Relaxed structures from a DFT study of these cases:
- RuO4 adsorbed on a full inhibitor layer of butanal (bound by butanal → C4H7O* + ½ H2; 3.8 per nm²) on bare Ru(0001)
- the reaction [C4H6O]H* + RuO4 → [C4H6O]ORuO2(OH)* at a full inhibitor layer of butanal (bound by butanal → C4H7O* + ½ H2; 3.8 per nm²) on bare Ru(0001)
- the reaction RuO4 → RuO3* + O* at a full inhibitor layer of butanal (bound by butanal → C4H7O* + ½ H2; 3.8 per nm²) on bare Ru(0001)
- the reaction RuO4 → RuO4* (between the inhibitors) at a full inhibitor layer of butanal (bound by butanal → C4H7O* + ½ H2; 3.8 per nm²) on bare Ru(0001)
- RuO4 adsorbed on a full inhibitor layer of butanal (bound by butanal → C4H7O* + ½ H2; 3.8 per nm²), less one molecule per cell, on bare Ru(0001)
- the reaction RuO4 → RuO3* + O* at a full inhibitor layer of butanal (bound by butanal → C4H7O* + ½ H2; 3.8 per nm²), less one molecule per cell, on bare Ru(0001)

They can include metastable forms and reference structures, such as a clean host or a free molecule. Learned potentials proposed many of the starting structures, and made any amorphous part.

A slab (C24H42O10Ru101, net moment 0.7 μB), relaxed in r2SCAN+rVV10 with the first 50 atoms held:
177
Lattice="13.485 0 0 -6.7425 11.6784 0 0 0 25" pbc="T T F"
Ru 0 1.557 6
Ru 2.697 1.557 6
Ru 5.394 1.557 6
Ru 8.091 1.557 6
Ru 10.788 1.557 6
Ru -1.349 3.893 6
Ru 1.348 3.893 6
Ru 4.045 3.893 6
Ru 6.742 3.893 6
Ru 9.439 3.893 6
Ru -2.697 6.229 6
Ru 0 6.229 6
Ru 2.697 6.229 6
Ru 5.394 6.229 6
Ru 8.091 6.229 6
Ru -4.046 8.564 6
Ru -1.349 8.564 6
Ru 1.348 8.564 6
Ru 4.045 8.564 6
Ru 6.742 8.564 6
Ru -5.394 10.9 6
Ru -2.697 10.9 6
Ru 0 10.9 6
Ru 2.697 10.9 6
Ru 5.394 10.9 6
Ru 1.348 0.779 8.126
Ru 4.045 0.779 8.126
Ru 6.742 0.779 8.126
Ru 9.439 0.779 8.126
Ru 12.136 0.779 8.126
Ru 0 3.114 8.126
Ru 2.697 3.114 8.126
Ru 5.394 3.114 8.126
Ru 8.091 3.114 8.126
Ru 10.788 3.114 8.126
Ru -1.349 5.45 8.126
Ru 1.348 5.45 8.126
Ru 4.045 5.45 8.126
Ru 6.742 5.45 8.126
Ru 9.439 5.45 8.126
Ru -2.697 7.786 8.126
Ru 0 7.786 8.126
Ru 2.697 7.786 8.126
Ru 5.394 7.786 8.126
Ru 8.091 7.786 8.126
Ru -4.046 10.121 8.126
Ru -1.349 10.121 8.126
Ru 1.348 10.121 8.126
Ru 4.045 10.121 8.126
Ru 6.742 10.121 8.126
Ru -0.005 1.554 10.249
Ru 2.696 1.558 10.245
Ru 8.082 1.558 10.237
Ru 10.798 1.55 10.226
Ru 9.439 3.882 10.244
Ru 0 6.22 10.239
Ru 5.391 6.214 10.247
Ru 8.074 6.236 10.236
Ru -1.359 8.564 10.237
Ru 4.036 8.563 10.242
Ru -2.69 10.904 10.247
Ru -0.009 10.909 10.246
Ru 2.689 10.89 10.233
Ru 5.386 10.896 10.245
Ru 5.387 1.554 10.253
Ru -1.35 3.883 10.268
Ru 1.36 3.882 10.256
Ru 4.042 3.888 10.265
Ru 6.733 3.893 10.272
Ru -2.698 6.235 10.276
Ru 2.693 6.228 10.263
Ru 6.745 8.549 10.253
Ru -4.05 8.556 10.275
Ru 1.341 8.555 10.255
Ru -5.412 10.884 10.261
Ru 3.984 0.75 12.33
Ru 9.394 0.734 12.332
Ru 1.36 0.768 12.285
Ru 6.75 0.794 12.306
Ru 12.143 0.778 12.271
Ru 2.737 3.098 12.335
Ru 5.39 3.104 12.291
Ru 8.138 3.104 12.283
Ru 10.728 3.108 12.309
Ru -1.301 5.438 12.295
Ru 4.03 5.427 12.292
Ru 9.428 5.45 12.283
Ru 1.288 5.457 12.31
Ru 0.001 7.775 12.287
Ru 2.7 7.794 12.313
Ru 8.098 7.763 12.342
Ru -4.065 10.11 12.282
Ru -1.323 10.123 12.306
Ru 1.354 10.114 12.268
Ru 6.664 10.127 12.322
Ru 4.091 10.152 12.279
Ru -0.062 3.076 12.389
Ru 6.717 5.407 12.369
Ru -2.679 7.761 12.394
Ru 5.307 7.754 12.356
H 1.6 0.872 14.111
O 9.37 2.862 14.107
O 0.034 5.363 14.072
H 3.146 8.47 14.145
O 5.223 9.954 14.094
C 2.722 0.554 14.165
C 7.965 6.045 14.204
C -1.341 8.449 14.205
H -4.168 10.03 14.249
C 8.342 0.637 14.267
H 7.336 1.14 14.291
H 8.942 5.453 14.25
O 8.06 7.357 14.335
C 4.066 7.812 14.269
H -0.356 7.862 14.258
O -1.228 9.761 14.302
C 9.45 1.538 14.366
O 3.046 2.904 14.431
C 0.238 4.076 14.432
C 5.231 8.632 14.393
C -0.794 3.132 14.544
H -1.81 3.533 14.539
H 1.236 10.17 14.495
C 6.774 5.348 14.565
C -2.512 7.753 14.626
H 3.78 5.67 14.7
C 3.289 1.722 14.839
H 7.336 3.285 14.826
H 1.203 3.877 14.894
H 6.033 6.049 14.926
C -3.992 10.92 14.923
H 12.466 1.023 14.991
H 10.304 1.231 14.97
H -2.049 5.653 14.957
H 6.06 8.308 15.024
H -3.285 8.433 14.966
C 1.636 11.034 15.071
C 3.793 6.651 15.214
H 1.637 6.854 15.199
H 5.695 3.689 15.315
C 6.732 4.043 15.318
H -2.99 10.747 15.313
H 2.678 10.786 15.301
C -0.598 1.935 15.442
C -2.447 6.512 15.493
H -6.066 10.868 15.55
H 0.471 1.745 15.569
H -3.467 6.262 15.788
O 3.992 1.523 15.919
C 2.457 6.842 15.922
H 4.581 6.575 15.967
C -5.069 10.8 15.995
H -0.248 11.358 16.072
C 0.792 11.151 16.338
H -0.564 6.923 16.499
H 2.447 7.787 16.474
H -4.994 9.84 16.509
H 2.287 6.029 16.629
H 11.204 2.411 16.742
H -4.962 11.599 16.734
C -1.216 2.178 16.818
C 7.225 4.216 16.756
H 8.293 4.451 16.763
C -1.613 6.754 16.753
H 0.813 10.223 16.913
H 7.908 0.282 16.97
H -0.717 3.015 17.309
H 7.069 3.302 17.334
O 4.129 4.371 17.286
H 6.687 5.017 17.264
H -1.974 7.626 17.304
Ru 3.613 2.759 17.415
H -1.661 5.89 17.418
H 12.39 1.301 17.456
H 5.222 1.028 17.658
O 1.979 2.378 17.744
O 4.87 1.658 18.306

A slab (C20H35O9Ru101), relaxed in r2SCAN+rVV10 with the first 50 atoms held:
165
Lattice="13.485 0 0 -6.7425 11.6784 0 0 0 25" pbc="T T F"
Ru 0 1.557 6
Ru 2.697 1.557 6
Ru 5.394 1.557 6
Ru 8.091 1.557 6
Ru 10.788 1.557 6
Ru -1.349 3.893 6
Ru 1.348 3.893 6
Ru 4.045 3.893 6
Ru 6.742 3.893 6
Ru 9.439 3.893 6
Ru -2.697 6.229 6
Ru 0 6.229 6
Ru 2.697 6.229 6
Ru 5.394 6.229 6
Ru 8.091 6.229 6
Ru -4.046 8.564 6
Ru -1.349 8.564 6
Ru 1.348 8.564 6
Ru 4.045 8.564 6
Ru 6.742 8.564 6
Ru -5.394 10.9 6
Ru -2.697 10.9 6
Ru 0 10.9 6
Ru 2.697 10.9 6
Ru 5.394 10.9 6
Ru 1.348 0.779 8.126
Ru 4.045 0.779 8.126
Ru 6.742 0.779 8.126
Ru 9.439 0.779 8.126
Ru 12.136 0.779 8.126
Ru 0 3.114 8.126
Ru 2.697 3.114 8.126
Ru 5.394 3.114 8.126
Ru 8.091 3.114 8.126
Ru 10.788 3.114 8.126
Ru -1.349 5.45 8.126
Ru 1.348 5.45 8.126
Ru 4.045 5.45 8.126
Ru 6.742 5.45 8.126
Ru 9.439 5.45 8.126
Ru -2.697 7.786 8.126
Ru 0 7.786 8.126
Ru 2.697 7.786 8.126
Ru 5.394 7.786 8.126
Ru 8.091 7.786 8.126
Ru -4.046 10.121 8.126
Ru -1.349 10.121 8.126
Ru 1.348 10.121 8.126
Ru 4.045 10.121 8.126
Ru 6.742 10.121 8.126
Ru 2.686 1.557 10.233
Ru 5.396 1.552 10.248
Ru 8.083 1.564 10.245
Ru 10.802 1.554 10.226
Ru 9.433 3.888 10.243
Ru 5.403 6.218 10.239
Ru -1.352 8.555 10.241
Ru 4.042 8.564 10.24
Ru 6.749 8.553 10.246
Ru -2.692 10.886 10.232
Ru -0.012 10.908 10.241
Ru 2.696 10.89 10.228
Ru 5.384 10.903 10.247
Ru -0.004 1.56 10.265
Ru -1.352 3.884 10.277
Ru 1.347 3.891 10.256
Ru 4.046 3.884 10.25
Ru 6.738 3.887 10.285
Ru -2.708 6.242 10.263
Ru 0.007 6.22 10.256
Ru 2.681 6.229 10.256
Ru 8.079 6.234 10.269
Ru -4.05 8.548 10.276
Ru 1.345 8.555 10.25
Ru -5.409 10.892 10.272
Ru 3.997 0.736 12.326
Ru 9.402 0.726 12.314
Ru 1.353 0.774 12.301
Ru 6.773 0.786 12.294
Ru 12.152 0.787 12.28
Ru 2.757 3.113 12.292
Ru 5.327 3.093 12.328
Ru 8.137 3.097 12.302
Ru 10.735 3.09 12.312
Ru -1.353 5.446 12.273
Ru 1.32 5.438 12.323
Ru 4.033 5.449 12.273
Ru 9.434 5.464 12.343
Ru 0.021 7.779 12.3
Ru 2.709 7.802 12.305
Ru 5.326 7.769 12.337
Ru -4.054 10.116 12.283
Ru -1.321 10.13 12.288
Ru 1.362 10.117 12.257
Ru 4.097 10.144 12.283
Ru 6.678 10.147 12.312
Ru -0.023 3.098 12.388
Ru 6.716 5.422 12.362
Ru -2.642 7.768 12.382
Ru 8.087 7.793 12.395
O 3.901 2.816 14.128
O 9.356 2.77 14.118
O 5.077 9.928 14.147
C 2.837 0.609 14.226
H 1.856 1.165 14.226
O 9.433 5.325 14.247
C 4.092 7.692 14.219
H -0.177 8.158 14.199
H 3.091 8.248 14.169
C -1.234 8.65 14.19
C 8.347 0.548 14.253
H 7.341 1.051 14.303
O 1.058 5.211 14.336
O 6.644 5.266 14.293
O 8.064 7.859 14.327
O -1.239 9.949 14.32
H -4.055 10.069 14.3
C 3.966 1.485 14.372
C 9.442 1.459 14.374
C 5.168 8.612 14.405
C 0.818 3.923 14.487
H 3.641 5.568 14.512
H 1.25 10.077 14.461
C -0.468 3.337 14.558
H -1.306 4.031 14.641
C -2.253 7.754 14.615
H 12.28 1.304 14.762
H 1.673 3.321 14.816
H -0.864 6.142 14.831
H 10.295 1.142 14.974
H 4.797 1.165 15.003
H -3.133 8.229 15.049
H 6.009 8.323 15.037
C 1.693 10.928 15.025
C -3.971 10.97 14.97
Ru 8.041 6.168 15.101
C 4.002 6.452 15.08
H 2.75 10.677 15.16
C -0.656 2.063 15.346
H -2.473 5.775 15.45
H 4.995 6.18 15.437
C -1.724 6.557 15.371
H -6.1 10.95 15.373
H 0.319 1.612 15.544
H -3.02 10.794 15.476
H 2.041 6.924 15.878
C -5.155 10.863 15.919
C 3.04 6.677 16.243
H -0.093 11.201 16.221
H -5.15 9.895 16.423
C 0.971 11.005 16.366
H 11.127 2.789 16.482
C 12.099 2.323 16.662
H -0.473 7.727 16.723
H -5.115 11.65 16.677
O 8.081 6.2 16.785
C -1.256 6.964 16.771
H 2.957 5.779 16.857
H 3.4 7.495 16.873
H 1.068 10.066 16.915
H 8.137 0.128 16.976
H 11.941 1.395 17.216
H -0.806 3.002 17.292
H -0.855 6.101 17.306
H -2.086 7.369 17.356

A slab (C20H35O9Ru101), relaxed in r2SCAN+rVV10 with the first 50 atoms held:
165
Lattice="13.485 0 0 -6.7425 11.6784 0 0 0 25" pbc="T T F"
Ru 0 1.557 6
Ru 2.697 1.557 6
Ru 5.394 1.557 6
Ru 8.091 1.557 6
Ru 10.788 1.557 6
Ru -1.349 3.893 6
Ru 1.348 3.893 6
Ru 4.045 3.893 6
Ru 6.742 3.893 6
Ru 9.439 3.893 6
Ru -2.697 6.229 6
Ru 0 6.229 6
Ru 2.697 6.229 6
Ru 5.394 6.229 6
Ru 8.091 6.229 6
Ru -4.046 8.564 6
Ru -1.349 8.564 6
Ru 1.348 8.564 6
Ru 4.045 8.564 6
Ru 6.742 8.564 6
Ru -5.394 10.9 6
Ru -2.697 10.9 6
Ru 0 10.9 6
Ru 2.697 10.9 6
Ru 5.394 10.9 6
Ru 1.348 0.779 8.126
Ru 4.045 0.779 8.126
Ru 6.742 0.779 8.126
Ru 9.439 0.779 8.126
Ru 12.136 0.779 8.126
Ru 0 3.114 8.126
Ru 2.697 3.114 8.126
Ru 5.394 3.114 8.126
Ru 8.091 3.114 8.126
Ru 10.788 3.114 8.126
Ru -1.349 5.45 8.126
Ru 1.348 5.45 8.126
Ru 4.045 5.45 8.126
Ru 6.742 5.45 8.126
Ru 9.439 5.45 8.126
Ru -2.697 7.786 8.126
Ru 0 7.786 8.126
Ru 2.697 7.786 8.126
Ru 5.394 7.786 8.126
Ru 8.091 7.786 8.126
Ru -4.046 10.121 8.126
Ru -1.349 10.121 8.126
Ru 1.348 10.121 8.126
Ru 4.045 10.121 8.126
Ru 6.742 10.121 8.126
Ru 2.687 1.557 10.234
Ru 10.802 1.55 10.222
Ru 5.399 6.21 10.241
Ru 8.074 6.238 10.219
Ru -1.342 8.565 10.232
Ru 4.034 8.569 10.232
Ru 6.761 8.558 10.243
Ru -2.689 10.881 10.238
Ru -0.016 10.899 10.248
Ru 2.698 10.889 10.241
Ru -0.004 1.559 10.27
Ru 5.404 1.562 10.273
Ru 8.088 1.562 10.25
Ru -1.344 3.881 10.269
Ru 1.35 3.888 10.264
Ru 4.05 3.869 10.267
Ru 6.727 3.882 10.271
Ru 9.443 3.874 10.258
Ru -2.701 6.234 10.251
Ru 0.001 6.216 10.258
Ru 2.675 6.235 10.253
Ru -4.061 8.557 10.273
Ru 1.347 8.555 10.268
Ru -5.408 10.895 10.267
Ru 5.383 10.894 10.25
Ru 4.008 0.734 12.328
Ru 6.772 0.747 12.3
Ru 9.395 0.73 12.341
Ru 1.35 0.767 12.3
Ru 12.15 0.781 12.281
Ru 2.761 3.107 12.297
Ru 10.735 3.105 12.315
Ru -1.4 5.435 12.271
Ru 1.312 5.436 12.335
Ru 4.019 5.468 12.277
Ru 6.722 5.491 12.348
Ru 9.447 5.474 12.305
Ru 0.003 7.761 12.306
Ru 2.712 7.798 12.313
Ru 5.338 7.76 12.325
Ru 8.084 7.758 12.343
Ru -4.084 10.092 12.292
Ru -1.322 10.109 12.313
Ru 1.357 10.116 12.275
Ru 4.102 10.135 12.303
Ru 6.684 10.123 12.332
Ru -0.027 3.092 12.39
Ru 5.307 3.095 12.438
Ru 8.178 3.089 12.367
Ru -2.678 7.777 12.359
O 6.801 3.927 13.593
O 8.086 6.158 13.695
O 3.883 2.801 14.147
O 9.519 2.826 14.131
O 5.226 9.87 14.137
C 2.841 0.589 14.228
H 1.856 1.137 14.218
C 4.214 7.643 14.23
H -0.338 7.908 14.232
C -1.355 8.47 14.199
C 8.413 0.644 14.313
H 3.216 8.181 14.254
O -1.281 9.771 14.339
H -4.091 10.055 14.279
H 7.441 1.187 14.381
C 3.96 1.469 14.389
C 9.561 1.495 14.374
O 0.987 5.239 14.353
H 3.784 5.485 14.361
C 5.323 8.541 14.375
C 0.826 3.938 14.5
H -1.334 5.864 14.531
H 1.246 10.184 14.486
C -0.418 3.268 14.587
C -2.474 7.658 14.553
H -1.3 3.895 14.685
H 12.459 1.192 14.805
H 1.721 3.383 14.806
H 10.42 1.149 14.947
H -3.055 5.626 14.939
H 4.792 1.164 15.026
C 4.205 6.329 14.973
H -3.304 8.175 15.031
H 6.176 8.229 14.984
C -3.955 10.947 14.959
C -2.194 6.284 15.09
C 1.704 11.016 15.072
H 5.235 6.026 15.205
H 2.746 10.724 15.235
C -0.511 1.983 15.376
Ru 7.587 4.931 15.444
H -2.984 10.744 15.413
H -6.064 10.935 15.461
H 0.492 1.593 15.557
H 2.32 6.638 15.995
C -5.097 10.836 15.96
O 7.154 3.45 16.106
C 3.355 6.389 16.237
H -0.117 11.326 16.197
O 8.123 6.298 16.27
C 0.935 11.107 16.386
H -5.072 9.862 16.455
H 11.266 2.614 16.566
C -1.819 6.301 16.571
C -1.22 2.195 16.712
H 3.362 5.425 16.749
H -0.941 6.927 16.745
H -5.017 11.611 16.727
H -1.598 5.292 16.925
H 3.758 7.144 16.916
H 0.989 10.167 16.937
H 8.087 0.227 17.009
H -2.653 6.69 17.158
H 12.167 1.254 17.258
H -0.656 2.892 17.337

A slab (C20H35O5Ru100), relaxed in r2SCAN+rVV10 with the first 50 atoms held:
160
Lattice="13.485 0 0 -6.7425 11.6784 0 0 0 25" pbc="T T F"
Ru 0 1.557 6
Ru 2.697 1.557 6
Ru 5.394 1.557 6
Ru 8.091 1.557 6
Ru 10.788 1.557 6
Ru -1.349 3.893 6
Ru 1.348 3.893 6
Ru 4.045 3.893 6
Ru 6.742 3.893 6
Ru 9.439 3.893 6
Ru -2.697 6.229 6
Ru 0 6.229 6
Ru 2.697 6.229 6
Ru 5.394 6.229 6
Ru 8.091 6.229 6
Ru -4.046 8.564 6
Ru -1.349 8.564 6
Ru 1.348 8.564 6
Ru 4.045 8.564 6
Ru 6.742 8.564 6
Ru -5.394 10.9 6
Ru -2.697 10.9 6
Ru 0 10.9 6
Ru 2.697 10.9 6
Ru 5.394 10.9 6
Ru 1.348 0.779 8.126
Ru 4.045 0.779 8.126
Ru 6.742 0.779 8.126
Ru 9.439 0.779 8.126
Ru 12.136 0.779 8.126
Ru 0 3.114 8.126
Ru 2.697 3.114 8.126
Ru 5.394 3.114 8.126
Ru 8.091 3.114 8.126
Ru 10.788 3.114 8.126
Ru -1.349 5.45 8.126
Ru 1.348 5.45 8.126
Ru 4.045 5.45 8.126
Ru 6.742 5.45 8.126
Ru 9.439 5.45 8.126
Ru -2.697 7.786 8.126
Ru 0 7.786 8.126
Ru 2.697 7.786 8.126
Ru 5.394 7.786 8.126
Ru 8.091 7.786 8.126
Ru -4.046 10.121 8.126
Ru -1.349 10.121 8.126
Ru 1.348 10.121 8.126
Ru 4.045 10.121 8.126
Ru 6.742 10.121 8.126
Ru 2.692 1.563 10.239
Ru 5.398 1.554 10.243
Ru 10.788 1.557 10.225
Ru 9.436 3.884 10.248
Ru 2.696 6.235 10.241
Ru 5.4 6.226 10.249
Ru 8.082 6.23 10.249
Ru -1.346 8.566 10.234
Ru 1.354 8.556 10.249
Ru 6.746 8.561 10.246
Ru -5.406 10.896 10.245
Ru -2.685 10.894 10.241
Ru -0.009 10.905 10.236
Ru -0.008 1.565 10.278
Ru 8.092 1.558 10.255
Ru -1.344 3.883 10.27
Ru 1.345 3.891 10.271
Ru 4.039 3.886 10.25
Ru 6.739 3.883 10.28
Ru -2.703 6.243 10.252
Ru -0.001 6.224 10.256
Ru -4.04 8.554 10.272
Ru 4.046 8.558 10.254
Ru 2.694 10.91 10.254
Ru 5.397 10.894 10.258
Ru 12.133 0.744 12.322
Ru 1.346 0.753 12.295
Ru 6.739 0.794 12.288
Ru 2.758 3.116 12.312
Ru 5.405 3.115 12.305
Ru 8.07 3.109 12.293
Ru 10.77 3.105 12.313
Ru -1.377 5.444 12.273
Ru 6.742 5.413 12.317
Ru 9.439 5.431 12.283
Ru 1.349 5.47 12.322
Ru 4.049 5.457 12.277
Ru 0.029 7.772 12.31
Ru 2.684 7.803 12.279
Ru 8.085 7.795 12.332
Ru -4.063 10.123 12.279
Ru -1.301 10.124 12.326
Ru 1.359 10.121 12.267
Ru 4.041 10.087 12.29
Ru 6.718 10.135 12.28
Ru 9.413 0.728 12.369
Ru 4.007 0.764 12.352
Ru 0.034 3.108 12.371
Ru -2.681 7.753 12.367
Ru 5.372 7.779 12.363
C 2.745 0.519 14.184
H 11.647 0.869 14.233
H 1.706 0.986 14.185
C 10.615 1.38 14.178
C 6.675 7.042 14.237
H -0.301 7.847 14.226
C -1.315 8.414 14.172
H -4.085 9.965 14.236
O 10.609 2.691 14.321
O 3.461 2.83 14.277
H 6.788 5.898 14.271
O -1.239 9.717 14.336
H -0.8 3.778 14.384
O 1.375 5.412 14.402
H 9.334 5.369 14.415
H 4.326 5.627 14.434
O 7.781 7.729 14.373
C 3.721 1.537 14.452
H -1.59 5.64 14.467
C 5.366 7.528 14.541
C -2.453 7.628 14.541
H 3.88 10.349 14.519
C 9.529 0.53 14.552
C 0.168 3.354 14.69
H 3.326 6.988 14.948
C -3.972 10.871 14.905
H 8.697 1.053 15.022
C 1.125 4.329 15.013
H -3.259 8.186 15.013
H 5.364 8.505 15.026
H 2.2 10.197 15.025
H 4.57 1.294 15.097
C -2.264 6.248 15.114
C 4.327 6.56 15.05
C 3.081 10.843 15.118
H -0.279 1.314 15.255
H -2.984 10.713 15.34
C 9.916 5.518 15.351
H -6.069 10.806 15.437
C 0.069 2.24 15.715
H 10.071 4.525 15.766
H 1.748 4.149 15.903
C -5.093 10.716 15.925
H 9.258 6.105 15.995
H 1.081 2.022 16.075
H -1.712 6.31 16.064
H -5.047 9.733 16.395
C 4.567 6.12 16.494
H 11.637 2.773 16.57
H 5.547 5.648 16.598
C 3.555 10.895 16.57
H -5.02 11.484 16.698
H 4.48 11.471 16.654
H 3.808 5.404 16.813
C -0.824 2.596 16.902
H 3.737 9.891 16.961
H 4.533 6.981 17.167
H 2.804 11.374 17.204
H -0.468 3.506 17.393
H -0.835 1.795 17.646

A slab (C20H35O9Ru101), relaxed in r2SCAN+rVV10 with the first 50 atoms held:
165
Lattice="13.485 0 0 -6.7425 11.6784 0 0 0 25" pbc="T T F"
Ru 0 1.557 6
Ru 2.697 1.557 6
Ru 5.394 1.557 6
Ru 8.091 1.557 6
Ru 10.788 1.557 6
Ru -1.349 3.893 6
Ru 1.348 3.893 6
Ru 4.045 3.893 6
Ru 6.742 3.893 6
Ru 9.439 3.893 6
Ru -2.697 6.229 6
Ru 0 6.229 6
Ru 2.697 6.229 6
Ru 5.394 6.229 6
Ru 8.091 6.229 6
Ru -4.046 8.564 6
Ru -1.349 8.564 6
Ru 1.348 8.564 6
Ru 4.045 8.564 6
Ru 6.742 8.564 6
Ru -5.394 10.9 6
Ru -2.697 10.9 6
Ru 0 10.9 6
Ru 2.697 10.9 6
Ru 5.394 10.9 6
Ru 1.348 0.779 8.126
Ru 4.045 0.779 8.126
Ru 6.742 0.779 8.126
Ru 9.439 0.779 8.126
Ru 12.136 0.779 8.126
Ru 0 3.114 8.126
Ru 2.697 3.114 8.126
Ru 5.394 3.114 8.126
Ru 8.091 3.114 8.126
Ru 10.788 3.114 8.126
Ru -1.349 5.45 8.126
Ru 1.348 5.45 8.126
Ru 4.045 5.45 8.126
Ru 6.742 5.45 8.126
Ru 9.439 5.45 8.126
Ru -2.697 7.786 8.126
Ru 0 7.786 8.126
Ru 2.697 7.786 8.126
Ru 5.394 7.786 8.126
Ru 8.091 7.786 8.126
Ru -4.046 10.121 8.126
Ru -1.349 10.121 8.126
Ru 1.348 10.121 8.126
Ru 4.045 10.121 8.126
Ru 6.742 10.121 8.126
Ru -0.003 1.571 10.247
Ru 2.709 1.567 10.248
Ru 8.084 1.562 10.247
Ru 10.785 1.563 10.22
Ru 4.041 3.887 10.24
Ru 2.687 6.239 10.228
Ru 8.097 6.236 10.243
Ru -1.355 8.56 10.235
Ru 1.359 8.556 10.249
Ru 6.747 8.553 10.238
Ru -5.403 10.892 10.238
Ru -0.007 10.897 10.248
Ru 5.393 10.887 10.238
Ru 5.404 1.553 10.257
Ru -1.338 3.885 10.266
Ru 1.347 3.893 10.268
Ru 6.737 3.883 10.271
Ru 9.441 3.888 10.253
Ru -2.698 6.243 10.257
Ru -0.007 6.221 10.253
Ru 5.39 6.245 10.251
Ru 4.043 8.549 10.261
Ru -4.042 8.553 10.267
Ru -2.689 10.898 10.251
Ru 2.685 10.908 10.251
Ru 6.718 0.732 12.346
Ru 9.443 0.731 12.334
Ru 1.349 0.759 12.262
Ru 12.132 0.77 12.274
Ru 2.706 3.093 12.312
Ru 8.138 3.134 12.333
Ru 10.806 3.103 12.31
Ru -1.372 5.441 12.275
Ru 6.7 5.45 12.313
Ru 1.364 5.466 12.311
Ru 4.085 5.45 12.304
Ru 9.421 5.457 12.279
Ru 8.074 7.747 12.311
Ru 0.031 7.762 12.306
Ru 2.704 7.766 12.284
Ru -4.052 10.105 12.276
Ru -1.314 10.095 12.31
Ru 1.371 10.099 12.27
Ru 4.017 10.093 12.271
Ru 6.734 10.117 12.287
Ru 3.976 0.779 12.363
Ru 0.038 3.116 12.371
Ru -2.697 7.753 12.387
Ru 5.394 7.787 12.417
Ru 5.4 3.106 12.469
O 5.378 4.738 13.653
H 1.497 0.729 14.127
H 11.791 0.832 14.128
C 10.753 1.382 14.121
C 2.618 0.453 14.164
H -0.265 7.817 14.203
C -1.273 8.407 14.157
O 6.658 0.692 14.317
O 10.783 2.673 14.317
O 2.972 2.825 14.339
O 8.063 3.289 14.283
C 6.596 8.621 14.284
O -1.171 9.706 14.315
O 6.629 9.937 14.306
O 1.431 5.417 14.395
H 9.304 5.507 14.441
H 7.6 8.093 14.37
H -4.257 9.961 14.379
H 4.038 10.346 14.402
C 9.681 0.523 14.504
H -0.836 3.869 14.499
H -1.591 5.657 14.469
C 3.355 1.602 14.563
C 0.145 3.394 14.629
C -2.418 7.647 14.562
Ru 6.502 2.463 14.713
C 5.467 7.843 14.664
H 8.856 1.027 14.999
C 1.095 4.389 15.03
H 4.613 8.448 14.961
H 2.368 10.193 14.991
C 3.257 10.832 15.034
C -3.922 10.861 14.955
C -2.248 6.264 15.131
H -3.173 8.24 15.076
H -2.855 10.715 15.123
H -0.313 1.356 15.239
H 6.578 6.097 15.246
H 4.149 1.458 15.299
C 9.923 5.552 15.362
H 4.862 5.96 15.52
C 5.697 6.659 15.569
C 0.075 2.278 15.671
H 10.048 4.524 15.692
H 1.096 2.043 15.988
O 5.543 3.011 15.984
H 1.583 4.274 16.009
H 9.307 6.098 16.083
H -1.688 6.312 16.078
H -5.756 10.998 16.121
C -4.688 10.855 16.277
C 3.821 10.878 16.455
H 4.762 11.431 16.475
H 11.689 2.836 16.613
H -4.543 9.907 16.801
H 4.007 9.874 16.84
C -0.757 2.657 16.895
H -4.312 11.656 16.918
C 5.893 7.134 17.01
H 6.738 7.824 17.09
H 3.116 11.378 17.122
H -0.374 3.568 17.363
H 5.007 7.655 17.381
H -0.735 1.865 17.648
H 6.08 6.283 17.667
